Relaxed structures from a DFT study of SiI2CH2CHCH2 adsorbed on Si-terminated NiSi2(111)

They can include metastable forms and reference structures, such as a clean host or a free molecule. Learned potentials proposed many of the starting structures, and made any amorphous part.

A slab (C3H5I2Ni36Si73), relaxed in rev-vdW-DF2 with the first 54 atoms held:
119
Lattice="11.5344 0 0 -5.7672 9.9891 0 0 0 27.5" pbc="T T F"
Si 0 2.22 6
Si 3.845 2.22 6
Si 7.69 2.22 6
Si -1.922 5.55 6
Si 1.922 5.55 6
Si 5.767 5.55 6
Si -3.845 8.879 6
Si 0 8.879 6
Si 3.845 8.879 6
Ni 1.922 1.11 6.785
Ni 5.767 1.11 6.785
Ni 9.612 1.11 6.785
Ni 0 4.44 6.785
Ni 3.845 4.44 6.785
Ni 7.69 4.44 6.785
Ni -1.922 7.769 6.785
Ni 1.922 7.769 6.785
Ni 5.767 7.769 6.785
Si 0 0 7.57
Si 3.845 0 7.57
Si 7.69 0 7.57
Si -1.922 3.33 7.57
Si 1.922 3.33 7.57
Si 5.767 3.33 7.57
Si -3.845 6.659 7.57
Si 0 6.659 7.57
Si 3.845 6.659 7.57
Si 1.922 1.11 9.139
Si 5.767 1.11 9.139
Si 9.612 1.11 9.139
Si 0 4.44 9.139
Si 3.845 4.44 9.139
Si 7.69 4.44 9.139
Si -1.922 7.769 9.139
Si 1.922 7.769 9.139
Si 5.767 7.769 9.139
Ni 0 0 9.924
Ni 3.845 0 9.924
Ni 7.69 0 9.924
Ni -1.922 3.33 9.924
Ni 1.922 3.33 9.924
Ni 5.767 3.33 9.924
Ni -3.845 6.659 9.924
Ni 0 6.659 9.924
Ni 3.845 6.659 9.924
Si 0 2.22 10.709
Si 3.845 2.22 10.709
Si 7.69 2.22 10.709
Si -1.922 5.55 10.709
Si 1.922 5.55 10.709
Si 5.767 5.55 10.709
Si -3.845 8.879 10.709
Si 0 8.879 10.709
Si 3.845 8.879 10.709
Si -1.895 3.308 12.281
Si 1.958 3.302 12.278
Si 5.8 3.312 12.283
Si 3.876 6.641 12.277
Si -3.818 6.658 12.272
Si 0.021 6.652 12.278
Si -5.719 9.952 12.278
Si -1.886 9.976 12.271
Si 1.958 9.971 12.285
Ni 0.046 2.167 13.033
Ni -1.913 5.553 13.037
Ni 3.875 2.196 13.059
Ni 7.72 2.201 13.057
Ni 1.955 5.534 13.054
Ni 5.799 5.543 13.051
Ni 3.892 8.848 13.058
Ni -3.78 8.867 13.1
Ni 0.025 8.865 13.054
Si 0.013 4.406 13.717
Si 9.648 1.083 13.848
Si 3.885 4.417 13.822
Si 1.953 7.76 13.82
Si 1.967 1.095 13.914
Si 5.798 1.089 13.875
Si 7.718 4.423 13.855
Si -1.864 7.745 13.929
Si 5.824 7.756 13.862
Si 0.062 2.151 15.445
Si 7.751 2.187 15.447
Si 1.941 5.5 15.44
Si 5.827 5.523 15.448
Si 3.907 2.193 15.474
Si -1.9 5.533 15.452
Si 3.913 8.832 15.459
Si -3.728 8.86 15.5
Si 0.062 8.858 15.469
Ni -0.037 4.355 15.924
Ni 9.665 1.05 16.144
Ni 3.889 4.416 16.092
Ni 1.97 7.737 16.089
Ni 1.999 1.115 16.246
Ni 5.832 1.092 16.18
Ni 7.719 4.408 16.16
Ni 5.875 7.75 16.154
Ni -1.795 7.714 16.27
Si -1.88 3.288 16.867
Si 5.786 3.323 16.907
Si -3.769 6.62 16.927
Si 3.909 6.632 16.862
Si 1.976 9.925 16.907
Si -5.709 9.964 16.911
Si -1.844 9.963 16.948
Si 1.892 3.447 16.969
Si 0.186 6.436 17.015
C 1.318 4.163 18.689
C 0.726 5.619 18.753
H 0.552 3.44 19.018
Si 3.424 6.781 19.15
H -0.256 5.539 19.258
H 2.157 4.075 19.401
C 1.584 6.577 19.605
H 1.167 7.598 19.576
I 4.094 9.026 20.026
I 4.845 5.129 20.383
H 1.573 6.26 20.664

A slab (C3H5I2Ni36Si73), relaxed in rev-vdW-DF2 with the first 54 atoms held:
119
Lattice="11.5344 0 0 -5.7672 9.9891 0 0 0 27.5" pbc="T T F"
Si 0 2.22 6
Si 3.845 2.22 6
Si 7.69 2.22 6
Si -1.922 5.55 6
Si 1.922 5.55 6
Si 5.767 5.55 6
Si -3.845 8.879 6
Si 0 8.879 6
Si 3.845 8.879 6
Ni 1.922 1.11 6.785
Ni 5.767 1.11 6.785
Ni 9.612 1.11 6.785
Ni 0 4.44 6.785
Ni 3.845 4.44 6.785
Ni 7.69 4.44 6.785
Ni -1.922 7.769 6.785
Ni 1.922 7.769 6.785
Ni 5.767 7.769 6.785
Si 0 0 7.57
Si 3.845 0 7.57
Si 7.69 0 7.57
Si -1.922 3.33 7.57
Si 1.922 3.33 7.57
Si 5.767 3.33 7.57
Si -3.845 6.659 7.57
Si 0 6.659 7.57
Si 3.845 6.659 7.57
Si 1.922 1.11 9.139
Si 5.767 1.11 9.139
Si 9.612 1.11 9.139
Si 0 4.44 9.139
Si 3.845 4.44 9.139
Si 7.69 4.44 9.139
Si -1.922 7.769 9.139
Si 1.922 7.769 9.139
Si 5.767 7.769 9.139
Ni 0 0 9.924
Ni 3.845 0 9.924
Ni 7.69 0 9.924
Ni -1.922 3.33 9.924
Ni 1.922 3.33 9.924
Ni 5.767 3.33 9.924
Ni -3.845 6.659 9.924
Ni 0 6.659 9.924
Ni 3.845 6.659 9.924
Si 0 2.22 10.709
Si 3.845 2.22 10.709
Si 7.69 2.22 10.709
Si -1.922 5.55 10.709
Si 1.922 5.55 10.709
Si 5.767 5.55 10.709
Si -3.845 8.879 10.709
Si 0 8.879 10.709
Si 3.845 8.879 10.709
Si -1.89 3.338 12.274
Si 1.951 3.316 12.262
Si 5.804 3.32 12.276
Si -3.82 6.644 12.28
Si 0.019 6.626 12.278
Si 3.878 6.64 12.281
Si -5.734 9.977 12.282
Si -1.892 9.958 12.277
Si 1.963 9.967 12.284
Ni 0.033 2.226 13.043
Ni 3.864 2.207 13.044
Ni 7.747 2.223 13.045
Ni 0.033 8.826 13.049
Ni -1.907 5.545 13.104
Ni 1.951 5.518 13.051
Ni 5.799 5.523 13.068
Ni -3.808 8.863 13.059
Ni 3.887 8.858 13.06
Si 5.807 1.088 13.679
Si 1.944 1.093 13.829
Si 9.662 1.097 13.822
Si 1.966 7.733 13.83
Si 0.023 4.434 13.873
Si 3.878 4.42 13.852
Si 7.712 4.426 13.911
Si 5.819 7.741 13.866
Si -1.901 7.763 13.916
Si 0.062 2.22 15.423
Si 3.937 2.158 15.426
Si 1.986 5.489 15.432
Si 7.773 2.213 15.457
Si -1.918 5.549 15.506
Si 5.811 5.518 15.485
Si 0.059 8.796 15.468
Si 3.925 8.84 15.452
Si -3.793 8.862 15.477
Ni 5.906 1.015 15.88
Ni 1.974 1.098 16.109
Ni 9.707 1.097 16.104
Ni 2.007 7.688 16.117
Ni 0.025 4.441 16.183
Ni 3.907 4.37 16.151
Ni 7.692 4.398 16.246
Ni 5.826 7.738 16.173
Ni -1.884 7.797 16.253
Si 2.008 9.935 16.787
Si -1.884 3.291 16.911
Si 1.957 3.311 16.871
Si 3.904 6.594 16.904
Si 0.061 6.661 16.915
Si -5.694 9.981 16.887
Si 4.009 0.16 16.998
Si 5.755 3.103 16.979
Si -3.805 6.643 16.956
C 4.251 1.164 18.684
C 5.335 2.288 18.737
H 3.255 1.604 18.847
Si 7.512 0.273 19.092
H 4.885 3.138 19.286
H 7.375 2.675 19.438
H 4.412 0.449 19.508
C 6.603 1.886 19.52
I 0.565 8.286 20.096
I 9.707 0.378 20.271
H 6.362 1.805 20.597
